Relaxed structures from a DFT study of 2-dimethylaminoethanol adsorbed on bare Cu(111)

They can include metastable forms and reference structures, such as a clean host or a free molecule. Learned potentials proposed many of the starting structures, and made any amorphous part.

A slab (C4Cu64H11NO), relaxed in r2SCAN+rVV10 with the first 32 atoms held:
81
Lattice="10.07 0 0 -5.035 8.7209 0 0 0 27" pbc="T T F"
Cu 0 1.454 5
Cu 2.518 1.454 5
Cu 5.035 1.454 5
Cu 7.553 1.454 5
Cu -1.259 3.634 5
Cu 1.259 3.634 5
Cu 3.776 3.634 5
Cu 6.294 3.634 5
Cu -2.518 5.814 5
Cu 0 5.814 5
Cu 2.518 5.814 5
Cu 5.035 5.814 5
Cu -3.776 7.994 5
Cu -1.259 7.994 5
Cu 1.259 7.994 5
Cu 3.776 7.994 5
Cu 1.259 0.727 7.056
Cu 3.776 0.727 7.056
Cu 6.294 0.727 7.056
Cu 8.811 0.727 7.056
Cu 0 2.907 7.056
Cu 2.518 2.907 7.056
Cu 5.035 2.907 7.056
Cu 7.553 2.907 7.056
Cu -1.259 5.087 7.056
Cu 1.259 5.087 7.056
Cu 3.776 5.087 7.056
Cu 6.294 5.087 7.056
Cu -2.518 7.267 7.056
Cu 0 7.267 7.056
Cu 2.518 7.267 7.056
Cu 5.035 7.267 7.056
Cu 2.48 0.019 9.089
Cu 4.996 0.044 9.134
Cu 7.518 0.022 9.087
Cu 10.036 0.023 9.093
Cu 1.223 2.204 9.088
Cu 3.759 2.19 9.135
Cu 6.235 2.19 9.136
Cu 8.775 2.204 9.089
Cu -0.039 4.38 9.086
Cu 2.479 4.379 9.087
Cu 4.999 4.383 9.089
Cu 7.518 4.381 9.093
Cu -1.297 6.561 9.086
Cu 1.222 6.564 9.087
Cu 3.739 6.561 9.096
Cu 6.257 6.561 9.1
Cu -0.047 1.482 11.129
Cu 2.447 1.471 11.098
Cu 7.529 1.482 11.102
Cu -1.302 3.663 11.127
Cu 1.206 3.664 11.117
Cu 3.726 3.683 11.099
Cu 6.252 3.68 11.108
Cu -2.562 5.839 11.136
Cu -0.05 5.836 11.107
Cu 2.468 5.837 11.126
Cu 4.988 5.844 11.132
Cu -3.826 8.019 11.133
Cu -1.321 8.002 11.108
Cu 1.228 8.011 11.1
Cu 3.741 8.02 11.118
Cu 4.992 1.476 11.366
H 1.538 8.184 13.15
H 3.724 3.263 13.543
N 4.907 1.512 13.584
H 2.807 1.741 13.612
H 0.377 6.307 13.589
H -1.033 8.347 13.642
H 7 1.744 13.813
H 6.075 3.248 13.771
C 3.698 2.26 13.977
C 6.075 2.22 14.139
C 1.035 8.049 14.135
C 4.796 0.159 14.181
O 0.768 6.691 14.391
H 1.753 8.372 14.891
H 3.638 2.346 15.071
H 4.475 0.253 15.229
H 6.033 2.233 15.238

A slab (C4Cu64H11NO), relaxed in r2SCAN+rVV10 with the first 32 atoms held:
81
Lattice="10.07 0 0 -5.035 8.7209 0 0 0 27" pbc="T T F"
Cu 0 1.454 5
Cu 2.518 1.454 5
Cu 5.035 1.454 5
Cu 7.553 1.454 5
Cu -1.259 3.634 5
Cu 1.259 3.634 5
Cu 3.776 3.634 5
Cu 6.294 3.634 5
Cu -2.518 5.814 5
Cu 0 5.814 5
Cu 2.518 5.814 5
Cu 5.035 5.814 5
Cu -3.776 7.994 5
Cu -1.259 7.994 5
Cu 1.259 7.994 5
Cu 3.776 7.994 5
Cu 1.259 0.727 7.056
Cu 3.776 0.727 7.056
Cu 6.294 0.727 7.056
Cu 8.811 0.727 7.056
Cu 0 2.907 7.056
Cu 2.518 2.907 7.056
Cu 5.035 2.907 7.056
Cu 7.553 2.907 7.056
Cu -1.259 5.087 7.056
Cu 1.259 5.087 7.056
Cu 3.776 5.087 7.056
Cu 6.294 5.087 7.056
Cu -2.518 7.267 7.056
Cu 0 7.267 7.056
Cu 2.518 7.267 7.056
Cu 5.035 7.267 7.056
Cu 2.479 0.018 9.086
Cu 4.999 0.022 9.089
Cu 7.517 0.02 9.093
Cu 10.031 0.02 9.086
Cu 1.222 2.203 9.088
Cu 3.739 2.2 9.096
Cu 6.257 2.201 9.099
Cu 8.774 2.201 9.087
Cu -0.04 4.405 9.134
Cu 2.483 4.383 9.086
Cu 5.001 4.384 9.093
Cu 7.515 4.38 9.09
Cu -1.276 6.55 9.135
Cu 1.2 6.551 9.136
Cu 3.74 6.565 9.088
Cu 6.258 6.565 9.088
Cu -0.049 1.477 11.111
Cu 2.467 1.477 11.127
Cu 4.988 1.484 11.132
Cu 7.507 1.479 11.135
Cu -1.321 3.642 11.108
Cu 1.228 3.651 11.097
Cu 3.742 3.659 11.117
Cu 6.244 3.658 11.132
Cu -2.589 5.831 11.098
Cu 2.494 5.843 11.101
Cu 4.987 5.843 11.128
Cu -3.829 8.025 11.117
Cu -1.31 8.044 11.099
Cu 1.216 8.041 11.108
Cu 3.733 8.024 11.127
Cu -0.044 5.836 11.366
H 1.619 3.897 13.139
H -1.398 7.561 13.544
H 0.569 1.962 13.571
H -0.955 3.941 13.644
N -0.136 5.866 13.582
H -2.243 5.998 13.606
H 1.944 6.194 13.815
H 0.951 7.654 13.767
C -1.379 6.556 13.975
C 1.126 3.736 14.125
C 0.997 6.628 14.138
C -0.185 4.509 14.179
O 0.923 2.367 14.38
H 1.831 4.092 14.879
H -1.445 6.635 15.069
H -0.503 4.589 15.229
H 0.954 6.64 15.236

A slab (C4Cu64H11NO), relaxed in r2SCAN+rVV10 with the first 32 atoms held:
81
Lattice="10.07 0 0 -5.035 8.7209 0 0 0 27" pbc="T T F"
Cu 0 1.454 5
Cu 2.518 1.454 5
Cu 5.035 1.454 5
Cu 7.553 1.454 5
Cu -1.259 3.634 5
Cu 1.259 3.634 5
Cu 3.776 3.634 5
Cu 6.294 3.634 5
Cu -2.518 5.814 5
Cu 0 5.814 5
Cu 2.518 5.814 5
Cu 5.035 5.814 5
Cu -3.776 7.994 5
Cu -1.259 7.994 5
Cu 1.259 7.994 5
Cu 3.776 7.994 5
Cu 1.259 0.727 7.056
Cu 3.776 0.727 7.056
Cu 6.294 0.727 7.056
Cu 8.811 0.727 7.056
Cu 0 2.907 7.056
Cu 2.518 2.907 7.056
Cu 5.035 2.907 7.056
Cu 7.553 2.907 7.056
Cu -1.259 5.087 7.056
Cu 1.259 5.087 7.056
Cu 3.776 5.087 7.056
Cu 6.294 5.087 7.056
Cu -2.518 7.267 7.056
Cu 0 7.267 7.056
Cu 2.518 7.267 7.056
Cu 5.035 7.267 7.056
Cu 4.979 0.011 9.127
Cu 7.519 0.025 9.086
Cu 10.036 0.021 9.085
Cu 1.232 2.191 9.102
Cu 3.73 2.197 9.11
Cu 6.26 2.201 9.088
Cu 8.771 2.205 9.084
Cu -0.043 4.38 9.075
Cu 2.482 4.38 9.087
Cu 5.002 4.381 9.094
Cu 7.518 4.38 9.092
Cu -1.299 6.585 9.129
Cu 1.223 6.559 9.086
Cu 3.741 6.562 9.095
Cu 6.257 6.559 9.09
Cu 2.498 0.02 9.156
Cu -0.076 1.479 11.092
Cu 5.013 1.493 11.102
Cu 7.507 1.481 11.131
Cu -1.304 3.657 11.132
Cu 1.201 3.68 11.095
Cu 3.736 3.68 11.116
Cu 6.25 3.66 11.134
Cu -2.576 5.824 11.112
Cu -0.039 5.818 11.095
Cu 2.477 5.837 11.122
Cu 4.985 5.837 11.136
Cu -3.852 8.001 11.101
Cu 1.238 8.019 11.094
Cu 3.727 8.019 11.129
Cu 2.48 1.493 11.177
Cu -1.297 8.004 11.33
O 2.087 1.522 13.31
H 1.442 2.241 13.39
H 4.84 1.084 13.515
H -0.161 6.133 13.53
H 0.885 7.565 13.584
N -1.185 7.972 13.647
H -2.489 6.353 13.843
C -0.032 7.122 13.979
H -3.274 7.93 13.957
C 4.136 0.594 14.201
C -2.386 7.365 14.238
C 2.943 1.484 14.455
H 3.321 2.487 14.684
H 0.063 7.012 15.071
H 4.645 0.492 15.173
H 2.363 1.125 15.311
H -2.306 7.311 15.334

A slab (C4Cu64H11NO), relaxed in r2SCAN+rVV10 with the first 32 atoms held:
81
Lattice="10.07 0 0 -5.035 8.7209 0 0 0 27" pbc="T T F"
Cu 0 1.454 5
Cu 2.518 1.454 5
Cu 5.035 1.454 5
Cu 7.553 1.454 5
Cu -1.259 3.634 5
Cu 1.259 3.634 5
Cu 3.776 3.634 5
Cu 6.294 3.634 5
Cu -2.518 5.814 5
Cu 0 5.814 5
Cu 2.518 5.814 5
Cu 5.035 5.814 5
Cu -3.776 7.994 5
Cu -1.259 7.994 5
Cu 1.259 7.994 5
Cu 3.776 7.994 5
Cu 1.259 0.727 7.056
Cu 3.776 0.727 7.056
Cu 6.294 0.727 7.056
Cu 8.811 0.727 7.056
Cu 0 2.907 7.056
Cu 2.518 2.907 7.056
Cu 5.035 2.907 7.056
Cu 7.553 2.907 7.056
Cu -1.259 5.087 7.056
Cu 1.259 5.087 7.056
Cu 3.776 5.087 7.056
Cu 6.294 5.087 7.056
Cu -2.518 7.267 7.056
Cu 0 7.267 7.056
Cu 2.518 7.267 7.056
Cu 5.035 7.267 7.056
Cu 2.494 0.012 9.12
Cu 4.986 0.014 9.119
Cu 7.519 0.023 9.09
Cu 10.032 0.024 9.089
Cu 1.219 2.201 9.089
Cu 3.74 2.201 9.092
Cu 6.261 2.202 9.092
Cu 8.774 2.202 9.096
Cu -0.038 4.381 9.092
Cu 2.479 4.381 9.095
Cu 5 4.382 9.098
Cu 7.518 4.38 9.093
Cu -1.296 6.576 9.124
Cu 1.222 6.561 9.093
Cu 3.74 6.563 9.097
Cu 6.257 6.561 9.093
Cu -0.048 1.48 11.127
Cu 2.461 1.498 11.105
Cu 5 1.499 11.107
Cu 7.509 1.48 11.132
Cu -1.304 3.658 11.129
Cu 1.211 3.659 11.129
Cu 3.728 3.665 11.122
Cu 6.25 3.66 11.131
Cu -2.578 5.824 11.114
Cu -0.033 5.823 11.118
Cu 2.476 5.838 11.129
Cu 4.985 5.839 11.133
Cu -3.846 8.016 11.109
Cu 1.24 8.019 11.106
Cu 3.731 8.022 11.133
Cu -1.308 8.018 11.233
O -1.125 8.051 13.35
H 4.504 0.099 13.53
H 3.72 3.312 13.622
H 2.311 1.574 13.671
H -3.145 7.948 13.748
C -2.228 8.287 14.239
C 2.743 1.057 14.538
C 4.151 3.018 14.584
H 5.189 3.351 14.604
N 4.097 1.571 14.723
H -2.076 7.689 15.143
H 2.089 1.25 15.405
H 3.595 3.532 15.385
C 4.685 1.149 15.987
H 5.709 1.517 16.046
H 4.711 0.061 16.052
H 4.123 1.538 16.853

The free adsorbate (C4H11NO), relaxed in r2SCAN+rVV10:
17
C4H11NO
C 0.882 1.419 0.206
N -0.192 0.656 -0.406
C -1.454 1.357 -0.252
C -0.286 -0.685 0.15
C 0.913 -1.56 -0.187
O 0.716 -2.899 0.249
H 1.847 0.954 0.008
H 0.76 1.513 1.301
H 0.901 2.422 -0.221
H -2.249 0.802 -0.751
H -1.738 1.49 0.808
H -1.383 2.344 -0.711
H -0.426 -0.669 1.248
H -1.178 -1.157 -0.277
H 1.809 -1.221 0.333
H 1.109 -1.508 -1.265
H -0.032 -3.261 -0.233

A slab (C4Cu64H11NO), relaxed in rev-vdW-DF2 with the first 32 atoms held:
81
Lattice="10.204 0 0 -5.102 8.8369 0 0 0 27.3591" pbc="T T F"
Cu 0 1.473 5.066
Cu 2.551 1.473 5.066
Cu 5.102 1.473 5.066
Cu 7.653 1.473 5.066
Cu -1.276 3.682 5.066
Cu 1.276 3.682 5.066
Cu 3.826 3.682 5.066
Cu 6.378 3.682 5.066
Cu -2.551 5.891 5.066
Cu 0 5.891 5.066
Cu 2.551 5.891 5.066
Cu 5.102 5.891 5.066
Cu -3.826 8.1 5.066
Cu -1.276 8.1 5.066
Cu 1.276 8.1 5.066
Cu 3.826 8.1 5.066
Cu 1.276 0.737 7.15
Cu 3.826 0.737 7.15
Cu 6.378 0.737 7.15
Cu 8.928 0.737 7.15
Cu 0 2.946 7.15
Cu 2.551 2.946 7.15
Cu 5.102 2.946 7.15
Cu 7.653 2.946 7.15
Cu -1.276 5.155 7.15
Cu 1.276 5.155 7.15
Cu 3.826 5.155 7.15
Cu 6.378 5.155 7.15
Cu -2.551 7.364 7.15
Cu 0 7.364 7.15
Cu 2.552 7.364 7.15
Cu 5.102 7.364 7.15
Cu 2.516 0.017 9.207
Cu 7.621 0.021 9.204
Cu 10.172 0.021 9.212
Cu 1.242 2.232 9.206
Cu 8.894 2.232 9.207
Cu -0.037 4.437 9.207
Cu 2.514 4.435 9.204
Cu 5.069 4.439 9.207
Cu 7.621 4.437 9.211
Cu -1.31 6.646 9.206
Cu 1.24 6.648 9.205
Cu 3.791 6.646 9.215
Cu 6.343 6.646 9.218
Cu 5.064 0.045 9.252
Cu 3.813 2.217 9.253
Cu 6.319 2.217 9.256
Cu 2.486 1.487 11.241
Cu 7.632 1.499 11.25
Cu 3.781 3.728 11.244
Cu 1.248 8.117 11.238
Cu -0.043 1.499 11.277
Cu -1.315 3.708 11.277
Cu 1.229 3.709 11.266
Cu 6.339 3.723 11.255
Cu -2.591 5.913 11.284
Cu -0.043 5.913 11.263
Cu 2.505 5.913 11.275
Cu 5.059 5.918 11.28
Cu -3.872 8.122 11.281
Cu -1.332 8.107 11.254
Cu 3.795 8.123 11.266
Cu 5.061 1.492 11.538
H 1.605 8.373 13.339
N 4.955 1.523 13.803
H 2.837 1.648 13.803
H 3.684 3.223 13.75
H 0.555 6.427 13.778
H -0.974 8.429 13.852
H 7.044 1.855 14.043
H 6.042 3.323 13.982
C 3.703 2.211 14.183
C 1.117 8.216 14.335
C 4.906 0.159 14.393
C 6.088 2.291 14.36
O 0.91 6.84 14.595
H 1.832 8.572 15.092
H 3.624 2.29 15.285
H 4.586 0.234 15.453
H 6.04 2.311 15.467

A slab (C4Cu64H11NO), relaxed in vdW-DF2 with the first 32 atoms held:
81
Lattice="10.6168 0 0 -5.3084 9.1944 0 0 0 28.4661" pbc="T T F"
Cu 0 1.533 5.271
Cu 2.655 1.533 5.271
Cu 5.308 1.533 5.271
Cu 7.963 1.533 5.271
Cu -1.327 3.831 5.271
Cu 1.327 3.831 5.271
Cu 3.981 3.831 5.271
Cu 6.636 3.831 5.271
Cu -2.655 6.13 5.271
Cu 0 6.13 5.271
Cu 2.655 6.13 5.271
Cu 5.308 6.13 5.271
Cu -3.981 8.428 5.271
Cu -1.327 8.428 5.271
Cu 1.327 8.428 5.271
Cu 3.981 8.428 5.271
Cu 1.327 0.766 7.439
Cu 3.981 0.766 7.439
Cu 6.636 0.766 7.439
Cu 9.289 0.766 7.439
Cu 0 3.065 7.439
Cu 2.655 3.065 7.439
Cu 5.308 3.065 7.439
Cu 7.963 3.065 7.439
Cu -1.327 5.363 7.439
Cu 1.327 5.363 7.439
Cu 3.981 5.363 7.439
Cu 6.636 5.363 7.439
Cu -2.655 7.662 7.439
Cu 0 7.662 7.439
Cu 2.655 7.662 7.439
Cu 5.308 7.662 7.439
Cu 2.631 0.012 9.577
Cu 5.281 0.043 9.625
Cu 7.942 0.017 9.574
Cu 10.596 0.016 9.584
Cu 1.304 2.316 9.577
Cu 3.979 2.3 9.625
Cu 6.587 2.3 9.632
Cu 9.266 2.317 9.578
Cu -0.025 4.61 9.581
Cu 2.628 4.608 9.575
Cu 5.288 4.611 9.577
Cu 7.941 4.609 9.582
Cu -1.349 6.909 9.577
Cu 1.302 6.909 9.574
Cu 3.958 6.909 9.585
Cu 6.613 6.909 9.589
Cu -0.024 1.549 11.743
Cu 2.61 1.537 11.704
Cu 7.961 1.548 11.713
Cu -1.347 3.848 11.743
Cu 1.301 3.848 11.731
Cu 3.956 3.867 11.702
Cu 6.617 3.862 11.72
Cu -2.675 6.142 11.749
Cu -0.024 6.142 11.735
Cu 2.629 6.142 11.736
Cu 5.286 6.148 11.744
Cu -4.008 8.44 11.745
Cu -1.365 8.427 11.717
Cu 1.319 8.435 11.692
Cu 3.967 8.442 11.732
Cu 5.289 1.541 12.027
H 1.451 8.607 14.054
H 4.038 3.373 14.445
N 5.19 1.59 14.535
H 3.086 1.879 14.511
H 0.239 6.761 14.559
H -1.087 8.919 14.596
H 6.416 3.307 14.687
H 7.302 1.782 14.758
C 3.976 2.381 14.892
C 0.987 8.527 15.048
C 5.039 0.218 15.129
C 6.392 2.289 15.077
O 0.663 7.15 15.347
H 1.732 8.818 15.79
H 3.885 2.487 15.983
H 4.741 0.305 16.185
H 6.365 2.33 16.176

The free adsorbate (C4H11NO), relaxed in rev-vdW-DF2:
17
C4H11NO
C -0.62 -1.392 -0.389
N -0.355 -0.191 0.394
C -1.572 0.289 1.034
C 0.294 0.855 -0.4
C 1.762 0.511 -0.628
O 2.397 0.207 0.606
H 0.31 -1.784 -0.82
H -1.334 -1.198 -1.221
H -1.049 -2.167 0.26
H -1.344 1.161 1.662
H -2.352 0.584 0.297
H -1.991 -0.501 1.674
H -0.223 1.023 -1.372
H 0.24 1.791 0.176
H 2.281 1.373 -1.075
H 1.859 -0.335 -1.337
H 1.697 -0.226 1.139

The free adsorbate (C4H11NO), relaxed in vdW-DF2:
17
C4H11NO
C -0.659 -1.411 -0.413
N -0.371 -0.208 0.392
C -1.598 0.288 1.043
C 0.296 0.851 -0.4
C 1.777 0.521 -0.631
O 2.466 0.302 0.622
H 0.26 -1.81 -0.842
H -1.364 -1.201 -1.237
H -1.095 -2.178 0.227
H -1.356 1.139 1.68
H -2.365 0.603 0.314
H -2.023 -0.501 1.665
H -0.208 1.017 -1.37
H 0.236 1.78 0.171
H 2.272 1.363 -1.118
H 1.888 -0.355 -1.282
H 1.843 -0.2 1.178
